Relaxed structures from a DFT study of one Y atom on free-standing monolayer 1T-PtSe2 with one Se vacancy in the upper face

They can include metastable forms and reference structures, such as a clean host or a free molecule. Learned potentials proposed many of the starting structures, and made any amorphous part.

A slab (Pt16Se31Y, net moment 1 μB), relaxed in r2SCAN+rVV10:
48
Lattice="14.737 0 0 -7.3685 12.7626 0 0 0 17" pbc="T T F"
Y 11.335 0.377 6.685
Se 10.281 2.763 6.817
Se 1.768 11.628 7.197
Se 0.11 2.081 7.38
Se 3.824 2.189 7.445
Se 7.132 2.22 7.403
Se -1.865 5.355 7.424
Se 3.72 8.44 7.426
Se 5.861 11.443 7.382
Se 1.848 5.309 7.462
Se 5.489 5.34 7.503
Se 9.082 5.506 7.511
Se 7.43 8.261 7.485
Se -0.015 8.501 7.464
Se -1.86 11.709 7.532
Se -3.706 8.506 7.594
Se -5.483 11.644 7.621
Pt 9.123 1.158 8.509
Pt 3.744 10.61 8.619
Pt 13.125 0.938 8.66
Pt -0.014 4.225 8.713
Pt 10.989 4.304 8.672
Pt 1.864 1.031 8.788
Pt 3.653 4.242 8.828
Pt 7.303 4.295 8.813
Pt -1.823 7.43 8.829
Pt 1.85 7.433 8.774
Pt 0.015 10.632 8.784
Pt 5.496 1.07 8.87
Pt 5.526 7.448 8.853
Pt -3.639 10.625 8.92
Pt 7.492 10.569 8.932
Pt 9.223 7.465 8.984
Se 11.134 0.056 9.808
Se 12.876 3.016 9.871
Se 9.186 3.156 9.977
Se 1.934 9.612 10.028
Se 7.48 0.033 10.059
Se 1.774 3.138 10.091
Se 0.021 6.33 10.095
Se 5.508 9.625 10.12
Se 3.642 0.007 10.212
Se 5.495 3.205 10.173
Se -3.61 6.302 10.189
Se 3.649 6.385 10.15
Se 7.333 6.374 10.23
Se -1.732 9.568 10.17
Se -5.467 9.616 10.315

A slab (Pt16Se31Y, net moment 1 μB), relaxed in r2SCAN+rVV10:
48
Lattice="14.737 0 0 -7.3685 12.7626 0 0 0 17" pbc="T T F"
Y 7.366 10.278 6.544
Se 7.366 7.718 7.172
Se 3.86 2.256 7.693
Se 10.87 2.257 7.692
Se 5.472 5.191 7.737
Se 9.261 5.191 7.737
Se -3.675 8.516 7.692
Se 3.671 8.517 7.692
Se -5.472 11.824 7.731
Se 5.467 11.825 7.731
Se 7.366 2.099 7.763
Se -0.002 2.166 7.826
Se -1.847 5.315 7.804
Se 1.843 5.315 7.804
Se -0.002 8.51 7.76
Se -1.838 11.711 7.774
Se 1.833 11.711 7.774
Pt 5.535 7.405 8.942
Pt 9.198 7.405 8.942
Pt 1.825 1.135 9.08
Pt 5.515 1.062 9.111
Pt 9.217 1.063 9.111
Pt 12.908 1.135 9.08
Pt 3.672 4.248 9.149
Pt 7.366 4.214 9.071
Pt 11.06 4.248 9.15
Pt -0.002 4.288 9.146
Pt -1.851 7.462 9.083
Pt 1.847 7.463 9.083
Pt -3.693 10.639 9.053
Pt -0.003 10.643 9.096
Pt 3.688 10.64 9.053
Pt 7.366 10.82 9.113
Se 7.366 6.385 10.3
Se 5.617 9.595 10.282
Se 9.115 9.595 10.282
Se 3.624 0.009 10.409
Se 11.108 0.01 10.409
Se 5.534 3.18 10.441
Se 9.198 3.181 10.441
Se -0.002 6.439 10.436
Se 3.734 6.452 10.395
Se 10.998 6.452 10.395
Se -1.885 9.601 10.39
Se 1.88 9.601 10.39
Se -0.003 12.75 10.444
Se -1.816 3.158 10.456
Se 1.813 3.158 10.456

A slab (Pt16Se31Y, net moment 1 μB), relaxed in r2SCAN+rVV10:
48
Lattice="14.737 0 0 -7.3685 12.7626 0 0 0 17" pbc="T T F"
Y -7.355 12.756 6.335
Se -0.016 2.261 7.608
Se -5.415 11.635 7.627
Se 5.403 11.646 7.607
Se 3.874 2.236 7.766
Se 10.934 2.195 7.833
Se 7.369 8.29 7.766
Se 7.374 2.126 7.931
Se 5.533 5.314 7.927
Se 9.215 5.313 7.931
Se -0.01 8.514 7.937
Se -1.828 5.343 7.965
Se 1.825 5.34 7.951
Se -3.665 8.515 7.954
Se 3.656 8.512 7.952
Se -1.838 11.679 7.954
Se 1.828 11.673 7.966
Pt 1.806 1.07 8.908
Pt 12.904 1.058 8.92
Pt 7.344 10.664 8.907
Pt 5.505 1.069 9.235
Pt 3.688 4.247 9.226
Pt 5.534 7.445 9.226
Pt 9.195 7.461 9.235
Pt 9.23 1.063 9.252
Pt 11.063 4.237 9.252
Pt 0.003 4.297 9.309
Pt 7.372 4.252 9.255
Pt -1.844 7.456 9.278
Pt 1.831 7.451 9.268
Pt -3.662 10.623 9.303
Pt -0.01 10.631 9.278
Pt 3.649 10.611 9.31
Se 3.519 0.076 10.43
Se 1.823 3.029 10.431
Se 5.657 9.669 10.431
Se 9.062 9.677 10.43
Se 11.216 0.048 10.457
Se 12.935 3.025 10.457
Se 7.361 0.009 10.584
Se 5.519 3.19 10.569
Se 9.218 3.186 10.584
Se 3.683 6.381 10.577
Se 7.365 6.388 10.569
Se 11.041 6.382 10.584
Se -0.002 6.51 10.664
Se -1.769 9.53 10.656
Se 1.728 9.508 10.665

A slab (Pt16Se31Y, net moment 1 μB), relaxed in r2SCAN+rVV10:
48
Lattice="14.737 0 0 -7.3685 12.7626 0 0 0 17" pbc="T T F"
Se 3.914 2.261 7.045
Se 10.785 2.282 7.049
Se 7.368 8.222 7.044
Se 0.018 2.111 7.218
Se 7.396 2.122 7.218
Se -1.853 5.312 7.226
Se 1.837 5.319 7.206
Se 5.54 5.323 7.191
Se 9.23 5.311 7.231
Se -3.697 8.511 7.22
Se -0.006 8.511 7.207
Se 3.682 8.51 7.209
Se -5.548 11.722 7.23
Se -1.851 11.703 7.213
Se 1.841 11.709 7.222
Se 5.541 11.697 7.208
Pt 1.918 1.118 8.495
Pt 5.532 1.081 8.522
Pt 12.856 1.084 8.472
Pt -0.001 4.256 8.535
Pt 3.693 4.255 8.52
Pt 7.372 4.254 8.524
Pt -1.848 7.448 8.54
Pt 1.838 7.446 8.533
Pt 5.526 7.436 8.532
Pt 9.201 7.427 8.536
Pt -3.692 10.641 8.537
Pt -0.006 10.638 8.538
Pt 3.681 10.635 8.533
Pt 7.358 10.562 8.482
Pt 9.197 1.069 8.556
Pt 11.037 4.263 8.557
Se 3.658 0.001 9.877
Se 11.083 0.009 9.851
Se 1.842 3.192 9.862
Se 5.527 3.197 9.853
Se 9.199 3.196 9.878
Se 12.909 3.152 9.858
Se -3.675 6.4 9.902
Se -0.004 6.383 9.861
Se 3.672 6.382 9.872
Se 7.362 6.374 9.862
Se -1.851 9.577 9.861
Se 1.838 9.573 9.86
Se 5.531 9.573 9.851
Se 9.187 9.607 9.873
Se -0.017 12.75 9.891
Y 7.361 12.759 9.956

A slab (Pt16Se31Y, net moment 1 μB), relaxed in r2SCAN+rVV10:
48
Lattice="14.737 0 0 -7.3685 12.7626 0 0 0 17" pbc="T T F"
Se 3.955 2.32 6.844
Se 10.777 2.32 6.842
Se -5.287 11.779 6.893
Se 5.282 11.781 6.891
Se -0.002 2.108 7.026
Se 7.366 2.224 7.019
Se -1.855 11.714 7.025
Se 1.852 11.714 7.024
Se -1.842 5.326 7.069
Se 1.839 5.327 7.069
Se -0.002 8.499 7.069
Se 5.569 5.427 7.158
Se 9.164 5.427 7.157
Se -3.71 8.487 7.183
Se 3.706 8.488 7.183
Se 7.366 8.777 7.76
Pt 1.95 1.12 8.273
Pt 5.541 1.105 8.329
Pt 9.191 1.105 8.327
Pt 12.781 1.123 8.273
Pt -0.001 10.656 8.347
Pt -0.002 4.232 8.377
Pt 3.691 4.264 8.378
Pt 7.366 4.282 8.447
Pt 11.042 4.264 8.376
Pt -1.823 7.432 8.431
Pt 1.819 7.432 8.431
Pt -3.62 10.655 8.428
Pt 3.617 10.656 8.427
Pt 5.458 7.441 8.638
Pt 9.275 7.441 8.637
Y 7.365 11.985 8.688
Se 7.367 0.013 9.678
Se 3.703 0.065 9.665
Se 11.03 0.066 9.665
Se 1.846 3.131 9.652
Se 12.888 3.132 9.652
Se 5.517 3.183 9.714
Se 9.217 3.184 9.712
Se -0.002 6.341 9.737
Se -1.781 9.587 9.738
Se 1.779 9.587 9.738
Se -3.588 6.3 9.805
Se 3.583 6.301 9.807
Se 7.367 6.322 9.935
Pt 7.364 9.672 10.025
Se -5.011 9.453 10.156
Se 5.003 9.453 10.158

A slab (Pt16Se31Y, net moment 1 μB), relaxed in r2SCAN+rVV10:
48
Lattice="14.737 0 0 -7.3685 12.7626 0 0 0 17" pbc="T T F"
Se -5.216 11.846 6.511
Se 5.212 11.845 6.511
Se -0.002 2.159 6.708
Se 3.795 2.201 6.772
Se 10.937 2.201 6.772
Se -1.861 5.348 6.836
Se 1.857 5.348 6.836
Se 7.366 8.388 6.84
Se 7.367 2.153 6.862
Se 5.545 5.369 6.912
Se 9.188 5.369 6.912
Se -3.705 8.505 6.895
Se -0.002 8.522 6.867
Se 3.7 8.505 6.895
Se -1.858 11.699 6.866
Se 1.854 11.699 6.866
Pt 1.811 1.092 7.979
Pt 12.922 1.091 7.979
Y 7.367 10.977 7.974
Pt -0.002 4.258 8.104
Pt 5.496 1.073 8.18
Pt 9.237 1.073 8.181
Pt 3.678 4.253 8.174
Pt 7.366 4.264 8.222
Pt 11.054 4.253 8.174
Pt -1.844 7.452 8.195
Pt 1.839 7.452 8.195
Pt -3.704 10.66 8.177
Pt -0.002 10.657 8.182
Pt 3.7 10.66 8.177
Pt 5.507 7.448 8.281
Pt 9.226 7.449 8.281
Se 3.572 0.045 9.444
Se 11.161 0.045 9.443
Se -1.79 3.103 9.402
Se 1.786 3.103 9.402
Se 7.366 0.016 9.51
Se 5.507 3.185 9.518
Se 9.226 3.185 9.518
Se -3.648 6.35 9.546
Se -0.002 6.363 9.501
Se 3.643 6.35 9.546
Se -1.857 9.592 9.525
Se 1.853 9.591 9.525
Se 7.366 6.386 9.587
Se -5.194 9.431 9.825
Se 5.189 9.43 9.825
Pt 7.366 10.063 10.489

A slab (Pt16Se31Y, net moment 1 μB), relaxed in r2SCAN+rVV10:
48
Lattice="14.737 0 0 -7.3685 12.7626 0 0 0 17" pbc="T T F"
Se -5.306 11.778 6.936
Se 5.303 11.778 6.935
Se 7.367 8.18 7.001
Se -0.002 2.118 7.098
Se 3.753 2.132 7.142
Se 10.981 2.131 7.143
Se 7.366 2.074 7.206
Se -1.858 5.293 7.196
Se 1.854 5.293 7.195
Se 5.536 5.284 7.215
Se 9.198 5.283 7.215
Se -3.703 8.455 7.209
Se -0.002 8.465 7.203
Se 3.698 8.455 7.209
Se -1.863 11.648 7.198
Se 1.858 11.649 7.198
Pt 12.885 1.05 8.381
Pt 1.85 1.051 8.379
Pt 5.508 1.014 8.525
Pt 9.225 1.014 8.525
Pt -0.002 4.216 8.484
Pt 3.683 4.213 8.527
Pt 7.367 4.199 8.535
Pt 11.051 4.213 8.528
Pt -1.85 7.408 8.535
Pt 1.845 7.408 8.535
Pt -3.73 10.592 8.512
Pt -0.002 10.595 8.522
Pt 3.724 10.592 8.511
Y 7.365 10.556 8.511
Pt 5.523 7.387 8.555
Pt 9.21 7.387 8.555
Se 1.804 3.093 9.796
Se 12.93 3.093 9.796
Se -3.77 12.734 9.806
Se 3.765 12.733 9.805
Pt 0 0.122 9.888
Se 5.516 3.135 9.853
Se 9.217 3.134 9.853
Se -0.002 6.332 9.85
Se 3.676 6.334 9.873
Se 7.366 6.319 9.876
Se 11.058 6.334 9.873
Se -1.86 9.545 9.851
Se 1.857 9.545 9.851
Se -0.002 12.713 9.854
Se -5.321 9.409 10.064
Se 5.317 9.41 10.065

A slab (Pt16Se31Y, net moment 1 μB), relaxed in r2SCAN+rVV10:
48
Lattice="14.737 0 0 -7.3685 12.7626 0 0 0 17" pbc="T T F"
Se -5.21 11.837 6.819
Se 5.21 11.835 6.823
Se 3.867 2.247 6.946
Se 10.863 2.249 6.947
Se -0.003 2.143 7.006
Se 7.367 2.203 7.067
Se -1.851 5.345 7.084
Se 1.846 5.345 7.083
Se -0.002 8.517 7.099
Se -1.846 11.723 7.065
Se 1.842 11.724 7.066
Se 5.57 5.417 7.18
Se 9.163 5.418 7.18
Se -3.71 8.501 7.202
Se 3.704 8.502 7.2
Se 7.367 8.732 7.638
Pt 1.896 1.135 8.269
Pt 12.836 1.135 8.27
Pt 5.522 1.098 8.387
Pt 9.21 1.099 8.388
Pt -0.002 4.256 8.378
Pt 3.688 4.262 8.399
Pt 11.044 4.262 8.401
Pt -3.637 10.665 8.443
Pt -0.002 10.664 8.389
Pt 3.633 10.664 8.444
Pt 7.366 4.285 8.484
Pt -1.828 7.446 8.454
Pt 1.823 7.446 8.453
Y 7.371 11.659 8.47
Pt 5.455 7.452 8.643
Pt 9.277 7.453 8.647
Se 7.366 0.023 9.721
Se 3.649 0.067 9.695
Se 11.083 0.067 9.696
Se 1.814 3.135 9.672
Se 12.918 3.136 9.673
Se 5.507 3.193 9.755
Se 9.225 3.194 9.756
Se -3.599 6.31 9.817
Se 3.595 6.311 9.815
Se -0.002 6.354 9.757
Se -1.803 9.6 9.764
Se 1.798 9.599 9.764
Se 7.365 6.34 9.937
Se -5.009 9.428 10.181
Se 5.005 9.426 10.18
Pt 7.367 9.661 10.159
